Relaxed structures from a DFT study of Ni on Si's site at the Lomer edge dislocation in Si (Fd-3m)

They can include metastable forms and reference structures, such as a clean host or a free molecule. Learned potentials proposed many of the starting structures, and made any amorphous part.

The defect in the dipole's cell (NiSi559, charge -2, net moment 2 μB), relaxed in r2SCAN:
560
Lattice="19.118 -19.3038 -1.9265 19.1181 19.3038 1.9234 0 0 15.3992" pbc="T T T"
Si 19.196 -17.246 -0.002
Si 21.214 -15.864 -0.003
Si 17.384 -15.841 -0.003
Si 15.895 -11.675 -0.002
Si 19.631 -11.733 -0.003
Si 23.472 -11.726 -0.004
Si 12.122 -11.561 -0.003
Si 25.451 -10.36 -0.004
Si 14.046 -10.295 -0.002
Si 17.786 -10.311 -0.003
Si 21.555 -10.338 -0.005
Si 8.275 -6.476 0
Si 12.117 -6.474 -0.001
Si 15.835 -6.302 -0.002
Si 19.55 -6.17 -0.006
Si 23.409 -6.145 -0.006
Si 27.356 -6.023 -0.004
Si 31.276 -6.038 -0.002
Si 10.196 -5.24 0
Si 6.492 -5.025 0
Si 13.901 -5.022 -0.001
Si 17.589 -4.806 -0.005
Si 21.414 -4.772 -0.006
Si 25.3 -4.716 -0.005
Si 33.338 -4.74 -0.001
Si 29.328 -4.571 -0.003
Si 9.008 -1.243 0
Si 11.392 -1.242 0.001
Si 5.412 -0.765 0
Si 14.989 -0.761 -0.003
Si 1.541 -0.708 0
Si 18.871 -0.683 -0.004
Si 35.903 -0.666 -0.002
Si 26.611 -0.618 -0.003
Si 31.959 -0.546 -0.002
Si 22.87 -0.415 -0.006
Si 23.987 1.983 1.786
Si 18.848 -18.591 1.923
Si 17.577 -14.483 1.922
Si 21.395 -14.492 1.922
Si 19.53 -13.102 1.921
Si 23.397 -13.13 1.921
Si 15.822 -12.991 1.922
Si 10.19 -9.022 1.922
Si 14.052 -9.008 1.923
Si 17.792 -8.971 1.921
Si 21.559 -8.943 1.918
Si 25.451 -8.923 1.92
Si 29.31 -8.921 1.923
Si 8.26 -7.753 1.924
Si 12.122 -7.752 1.924
Si 15.896 -7.618 1.922
Si 23.476 -7.553 1.916
Si 19.639 -7.545 1.916
Si 27.38 -7.473 1.92
Si 10.199 -3.993 1.925
Si 6.587 -3.723 1.925
Si 13.814 -3.719 1.925
Si 17.407 -3.445 1.916
Si 21.261 -3.362 1.889
Si 25.193 -3.312 1.917
Si 33.467 -3.341 1.924
Si 29.334 -3.126 1.937
Si 8.509 -2.478 1.924
Si 11.888 -2.478 1.926
Si 4.988 -2.1 1.925
Si 15.414 -2.096 1.922
Si 19.215 -2.032 1.915
Si 35.572 -2.021 1.923
Si 23.121 -1.925 1.877
Si 27.121 -1.907 1.903
Si 31.572 -1.901 1.923
Si 7.94 1.897 1.925
Si 12.445 1.897 1.925
Si 3.938 2.024 1.925
Si 16.436 2.029 1.926
Si 20.282 2.08 1.923
Si 34.514 2.1 1.921
Si 27.602 2.443 1.893
Si 30.987 2.474 1.916
Si 10.194 3.113 1.926
Si 6.044 3.345 1.923
Si 14.337 3.346 1.928
Si 18.271 3.448 1.93
Si 22.108 3.465 1.934
Si 25.626 3.61 1.874
Si 32.911 3.719 1.922
Si 29.281 3.972 1.915
Si 8.256 7.49 1.924
Si 12.125 7.487 1.926
Si 16.028 7.573 1.928
Si 19.868 7.563 1.926
Si 23.607 7.61 1.92
Si 27.368 7.726 1.919
Si 10.193 8.932 1.925
Si 14.053 8.937 1.927
Si 17.948 8.958 1.927
Si 21.72 8.977 1.924
Si 25.45 8.999 1.922
Si 29.301 8.997 1.922
Si 23.682 12.991 1.923
Si 16.11 13.137 1.926
Si 19.976 13.106 1.925
Si 18.113 14.497 1.925
Si 21.929 14.485 1.924
Si 19.198 -17.246 3.848
Si 21.215 -15.863 3.847
Si 17.387 -15.84 3.848
Si 15.895 -11.676 3.847
Si 19.631 -11.733 3.846
Si 23.472 -11.726 3.845
Si 12.121 -11.563 3.845
Si 25.451 -10.36 3.845
Si 14.045 -10.295 3.846
Si 17.785 -10.311 3.845
Si 21.555 -10.337 3.843
Si 8.275 -6.477 3.85
Si 15.836 -6.302 3.846
Si 19.556 -6.163 3.83
Si 23.404 -6.149 3.839
Si 27.354 -6.028 3.845
Si 10.196 -5.241 3.85
Si 6.492 -5.026 3.85
Si 13.9 -5.025 3.85
Si 17.59 -4.804 3.841
Si 21.422 -4.759 3.821
Si 25.296 -4.724 3.836
Si 33.338 -4.74 3.849
Si 9.006 -1.244 3.849
Si 14.982 -0.763 3.847
Si 18.851 -0.701 3.845
Si 22.726 -0.659 3.846
Si 35.902 -0.665 3.847
Si 26.656 -0.552 3.817
Si 31.957 -0.543 3.846
Si 7.547 0.545 3.85
Si 3.604 0.669 3.85
Si 20.657 0.723 3.84
Si 24.519 0.788 3.802
Si 34.092 0.767 3.847
Si 28.109 1.239 3.838
Si 30.493 1.243 3.844
Si 6.17 4.745 3.848
Si 25.577 4.956 3.805
Si 33.011 5.023 3.845
Si 29.3 5.224 3.838
Si 8.232 6.042 3.849
Si 23.676 6.29 3.841
Si 27.358 6.428 3.828
Si 31.22 6.464 3.843
Si 21.722 10.315 3.848
Si 25.455 10.286 3.847
Si 19.878 11.738 3.85
Si 23.612 11.676 3.848
Si 22.119 15.842 3.849
Si 20.31 17.25 3.849
Si 12.116 -6.478 3.851
Si 31.279 -6.043 3.855
Si 29.329 -4.583 3.852
Si 11.389 -1.242 3.851
Si 5.411 -0.765 3.85
Si 1.54 -0.708 3.85
Si 12.846 0.548 3.851
Si 16.786 0.677 3.85
Si 10.191 4.577 3.85
Si 14.21 4.743 3.853
Si 18.096 4.813 3.854
Si 21.906 4.819 3.851
Si 12.153 6.04 3.852
Si 16.1 6.173 3.855
Si 19.961 6.2 3.854
Si 17.951 10.348 3.852
Si 14.054 10.37 3.852
Si 16.035 11.736 3.852
Si 12.133 11.821 3.851
Si 18.294 15.868 3.85
Si 18.848 -18.591 5.773
Si 17.579 -14.482 5.772
Si 21.395 -14.491 5.772
Si 19.531 -13.101 5.771
Si 23.397 -13.129 5.771
Si 15.825 -12.988 5.774
Si 10.182 -9.036 5.774
Si 14.05 -9.01 5.772
Si 17.793 -8.967 5.766
Si 21.557 -8.944 5.767
Si 25.449 -8.923 5.769
Si 29.31 -8.922 5.773
Si 8.261 -7.755 5.775
Si 12.116 -7.761 5.773
Si 15.895 -7.618 5.771
Si 23.473 -7.554 5.766
Si 19.641 -7.54 5.759
Si 27.377 -7.475 5.77
Si 10.197 -3.993 5.775
Si 6.585 -3.723 5.774
Si 13.81 -3.72 5.774
Si 17.398 -3.453 5.768
Si 21.221 -3.423 5.766
Si 25.164 -3.336 5.765
Si 33.46 -3.339 5.773
Si 29.308 -3.109 5.768
Si 8.508 -2.478 5.774
Si 11.886 -2.478 5.776
Si 4.987 -2.1 5.775
Si 15.409 -2.097 5.772
Si 19.206 -2.045 5.77
Si 23.063 -2.012 5.769
Si 35.567 -2.019 5.772
Si 27.053 -1.883 5.759
Si 31.563 -1.893 5.771
Si 7.941 1.897 5.774
Si 12.448 1.897 5.775
Si 3.938 2.024 5.774
Si 16.444 2.025 5.776
Si 20.3 2.056 5.771
Si 24.094 2.088 5.76
Si 34.518 2.102 5.771
Si 27.614 2.472 5.765
Si 30.994 2.476 5.77
Si 10.195 3.113 5.776
Si 6.045 3.345 5.773
Si 14.342 3.345 5.779
Si 18.286 3.439 5.776
Si 22.111 3.459 5.772
Si 25.688 3.712 5.767
Si 32.917 3.722 5.772
Si 29.302 3.988 5.77
Si 8.256 7.489 5.773
Si 12.126 7.487 5.776
Si 16.029 7.572 5.779
Si 19.869 7.564 5.777
Si 23.612 7.608 5.767
Si 27.363 7.716 5.757
Si 10.193 8.932 5.775
Si 14.054 8.936 5.778
Si 17.949 8.959 5.778
Si 21.723 8.975 5.771
Si 25.453 8.999 5.771
Si 29.296 8.991 5.765
Si 23.682 12.989 5.774
Si 16.11 13.138 5.776
Si 19.977 13.106 5.775
Si 18.113 14.496 5.775
Si 21.929 14.484 5.774
Si 19.198 -17.246 7.698
Si 21.215 -15.863 7.697
Si 17.387 -15.839 7.697
Si 15.899 -11.67 7.698
Si 19.63 -11.731 7.696
Si 23.471 -11.725 7.695
Si 12.122 -11.562 7.702
Si 25.449 -10.359 7.696
Si 14.046 -10.294 7.699
Si 17.79 -10.302 7.697
Si 21.554 -10.335 7.694
Si 8.274 -6.478 7.699
Si 12.114 -6.479 7.697
Si 15.832 -6.305 7.697
Si 19.539 -6.185 7.693
Si 23.4 -6.157 7.693
Si 27.349 -6.029 7.695
Si 31.271 -6.033 7.698
Si 10.194 -5.241 7.699
Si 6.491 -5.026 7.699
Si 13.897 -5.026 7.698
Si 17.585 -4.809 7.694
Si 21.401 -4.794 7.693
Si 25.291 -4.729 7.694
Si 33.334 -4.737 7.698
Si 29.311 -4.565 7.697
Si 9.006 -1.244 7.699
Si 11.389 -1.243 7.701
Si 5.411 -0.765 7.7
Si 14.982 -0.764 7.697
Si 1.539 -0.708 7.7
Si 18.849 -0.707 7.696
Si 22.72 -0.666 7.694
Si 35.901 -0.665 7.697
Si 26.657 -0.547 7.696
Si 31.956 -0.543 7.697
Si 7.547 0.545 7.699
Si 12.847 0.548 7.701
Si 3.604 0.67 7.699
Si 16.787 0.675 7.702
Si 20.656 0.716 7.698
Si 24.524 0.768 7.698
Si 34.092 0.768 7.697
Si 28.112 1.245 7.696
Si 30.496 1.246 7.697
Si 10.192 4.577 7.7
Si 6.171 4.745 7.698
Si 14.212 4.742 7.702
Si 18.104 4.806 7.701
Si 21.92 4.811 7.699
Si 25.6 5.011 7.697
Si 33.015 5.025 7.698
Si 29.306 5.232 7.697
Si 8.232 6.042 7.699
Si 12.154 6.04 7.702
Si 16.106 6.169 7.702
Si 19.969 6.194 7.701
Si 23.675 6.302 7.698
Si 27.381 6.461 7.698
Si 31.227 6.469 7.697
Si 17.95 10.35 7.701
Si 21.725 10.311 7.699
Si 25.457 10.283 7.698
Si 14.055 10.369 7.704
Si 16.034 11.736 7.701
Si 19.88 11.736 7.7
Si 23.614 11.673 7.698
Si 12.134 11.819 7.704
Si 22.117 15.843 7.699
Si 18.29 15.869 7.7
Si 20.308 17.251 7.698
Si 18.848 -18.592 9.623
Si 17.577 -14.482 9.623
Si 21.395 -14.491 9.622
Si 19.53 -13.101 9.621
Si 23.397 -13.129 9.62
Si 15.823 -12.988 9.622
Si 10.19 -9.022 9.626
Si 14.053 -9.007 9.624
Si 17.794 -8.967 9.627
Si 21.557 -8.944 9.621
Si 25.449 -8.923 9.621
Si 29.31 -8.922 9.622
Si 8.26 -7.753 9.625
Si 12.123 -7.752 9.624
Si 15.897 -7.616 9.624
Si 23.473 -7.554 9.622
Si 19.641 -7.54 9.628
Si 27.377 -7.474 9.622
Si 10.197 -3.993 9.624
Si 6.585 -3.723 9.624
Si 13.81 -3.721 9.623
Si 17.397 -3.453 9.619
Si 21.22 -3.423 9.619
Si 25.163 -3.335 9.621
Si 33.46 -3.34 9.623
Si 29.308 -3.109 9.625
Si 8.508 -2.479 9.624
Si 11.886 -2.478 9.626
Si 4.987 -2.1 9.625
Si 15.409 -2.098 9.622
Si 19.205 -2.045 9.624
Si 23.062 -2.012 9.621
Si 35.567 -2.02 9.622
Si 27.052 -1.883 9.633
Si 31.563 -1.893 9.623
Si 7.941 1.897 9.624
Si 12.448 1.897 9.625
Si 3.938 2.024 9.624
Si 16.443 2.026 9.625
Si 20.299 2.056 9.624
Si 24.093 2.089 9.635
Si 34.518 2.102 9.622
Si 27.614 2.471 9.627
Si 30.994 2.475 9.625
Si 10.195 3.113 9.626
Si 6.045 3.345 9.623
Si 14.341 3.345 9.629
Si 18.285 3.439 9.627
Si 22.111 3.459 9.627
Si 25.687 3.711 9.627
Si 32.917 3.722 9.623
Si 29.302 3.987 9.624
Si 8.255 7.49 9.623
Si 12.126 7.486 9.626
Si 16.03 7.57 9.625
Si 19.869 7.564 9.623
Si 23.612 7.608 9.629
Si 27.364 7.716 9.638
Si 10.193 8.931 9.625
Si 14.056 8.933 9.625
Si 17.949 8.958 9.624
Si 21.723 8.975 9.626
Si 25.453 8.999 9.625
Si 29.297 8.991 9.63
Si 23.681 12.989 9.622
Si 16.107 13.139 9.625
Si 19.975 13.106 9.624
Si 18.111 14.497 9.624
Si 21.928 14.484 9.623
Si 19.196 -17.246 11.548
Si 21.214 -15.863 11.546
Si 17.384 -15.841 11.547
Si 15.895 -11.675 11.548
Si 19.631 -11.733 11.547
Si 23.472 -11.726 11.546
Si 12.122 -11.561 11.55
Si 25.45 -10.359 11.547
Si 14.046 -10.294 11.548
Si 17.786 -10.31 11.548
Si 21.555 -10.337 11.545
Si 8.275 -6.476 11.55
Si 12.118 -6.474 11.549
Si 15.836 -6.301 11.549
Si 23.403 -6.149 11.547
Si 27.353 -6.028 11.546
Si 31.279 -6.043 11.541
Si 10.196 -5.24 11.55
Si 6.492 -5.025 11.549
Si 13.902 -5.022 11.55
Si 17.59 -4.804 11.548
Si 33.338 -4.74 11.547
Si 29.328 -4.582 11.542
Si 9.006 -1.244 11.549
Si 5.411 -0.765 11.549
Si 14.982 -0.763 11.546
Si 1.54 -0.708 11.549
Si 18.849 -0.7 11.546
Si 22.724 -0.659 11.542
Si 35.902 -0.665 11.547
Si 31.957 -0.543 11.549
Si 7.547 0.545 11.549
Si 3.604 0.669 11.549
Si 34.092 0.767 11.546
Si 6.17 4.745 11.548
Si 18.096 4.813 11.548
Si 21.905 4.819 11.547
Si 33.013 5.025 11.548
Si 8.231 6.042 11.549
Si 19.961 6.201 11.547
Si 31.22 6.464 11.55
Si 17.951 10.348 11.55
Si 21.722 10.315 11.549
Si 25.455 10.286 11.55
Si 14.055 10.368 11.548
Si 16.035 11.735 11.549
Si 19.878 11.738 11.549
Si 23.612 11.676 11.548
Si 12.134 11.819 11.546
Si 22.117 15.842 11.548
Si 18.291 15.868 11.549
Si 20.308 17.25 11.548
Si 19.555 -6.163 11.557
Si 21.421 -4.758 11.566
Si 25.295 -4.724 11.553
Si 11.389 -1.242 11.551
Si 26.655 -0.552 11.575
Si 12.846 0.548 11.551
Si 16.785 0.677 11.552
Si 20.656 0.724 11.556
Si 24.518 0.789 11.593
Si 28.108 1.239 11.554
Si 30.492 1.243 11.551
Si 10.191 4.577 11.55
Si 14.21 4.743 11.552
Si 25.577 4.956 11.589
Si 29.3 5.224 11.556
Si 12.152 6.04 11.552
Si 16.1 6.172 11.551
Si 23.676 6.29 11.555
Si 27.359 6.428 11.567
Si 18.848 -18.592 13.473
Si 17.578 -14.483 13.472
Si 21.395 -14.492 13.471
Si 19.531 -13.102 13.471
Si 23.397 -13.13 13.47
Si 15.822 -12.991 13.473
Si 10.189 -9.022 13.474
Si 14.052 -9.008 13.473
Si 17.792 -8.971 13.472
Si 21.559 -8.943 13.47
Si 25.451 -8.922 13.471
Si 29.31 -8.921 13.472
Si 8.26 -7.753 13.474
Si 12.122 -7.753 13.474
Si 15.896 -7.618 13.473
Si 23.475 -7.553 13.472
Si 19.638 -7.545 13.472
Si 27.379 -7.473 13.473
Si 10.199 -3.992 13.475
Si 6.587 -3.722 13.474
Si 13.814 -3.717 13.474
Si 17.407 -3.445 13.472
Si 21.26 -3.361 13.497
Si 25.192 -3.312 13.47
Si 33.468 -3.341 13.472
Si 29.333 -3.125 13.457
Si 8.509 -2.478 13.474
Si 11.889 -2.477 13.476
Si 4.988 -2.1 13.475
Si 15.414 -2.094 13.473
Si 19.214 -2.031 13.478
Si 35.571 -2.021 13.472
Si 23.12 -1.925 13.512
Si 27.12 -1.906 13.49
Si 31.573 -1.901 13.471
Si 7.94 1.897 13.474
Si 12.445 1.897 13.475
Si 3.938 2.024 13.474
Si 16.435 2.029 13.475
Si 20.28 2.081 13.471
Si 34.514 2.101 13.472
Si 27.601 2.443 13.499
Si 30.987 2.475 13.479
Si 10.194 3.113 13.476
Si 6.044 3.345 13.473
Si 14.336 3.347 13.479
Si 18.27 3.449 13.473
Si 22.106 3.466 13.465
Si 25.626 3.61 13.52
Si 32.912 3.72 13.471
Si 29.281 3.972 13.479
Si 8.256 7.49 13.473
Si 12.125 7.487 13.475
Si 16.028 7.572 13.475
Si 19.868 7.564 13.475
Si 23.607 7.61 13.476
Si 27.368 7.726 13.476
Si 10.193 8.932 13.475
Si 14.053 8.937 13.475
Si 17.948 8.958 13.475
Si 21.72 8.977 13.473
Si 25.45 8.999 13.474
Si 29.301 8.997 13.473
Si 23.682 12.991 13.473
Si 16.11 13.137 13.474
Si 19.976 13.106 13.474
Si 18.113 14.497 13.474
Si 21.929 14.485 13.473
Si 23.985 1.983 13.608
Si 7.548 0.545 15.399
Si 12.849 0.549 15.4
Si 3.604 0.669 15.399
Si 16.794 0.682 15.401
Si 20.677 0.755 15.397
Ni 24.695 0.778 15.396
Si 34.092 0.763 15.396
Si 28.095 1.162 15.396
Si 30.487 1.232 15.397
Si 10.191 4.577 15.4
Si 6.17 4.745 15.398
Si 14.208 4.745 15.402
Si 18.095 4.814 15.401
Si 21.904 4.811 15.399
Si 25.587 4.983 15.397
Si 33.012 5.022 15.397
Si 29.302 5.228 15.397
Si 8.232 6.042 15.399
Si 12.152 6.041 15.402
Si 16.099 6.173 15.402
Si 19.964 6.198 15.4
Si 23.669 6.291 15.398
Si 27.368 6.443 15.397
Si 31.223 6.465 15.396
Si 17.95 10.348 15.4
Si 21.722 10.315 15.398
Si 25.455 10.286 15.398
Si 14.054 10.37 15.4
Si 16.035 11.735 15.4
Si 19.878 11.738 15.399
Si 23.612 11.676 15.398
Si 12.133 11.821 15.399
Si 22.119 15.843 15.399
Si 18.294 15.868 15.399
Si 20.31 17.251 15.398
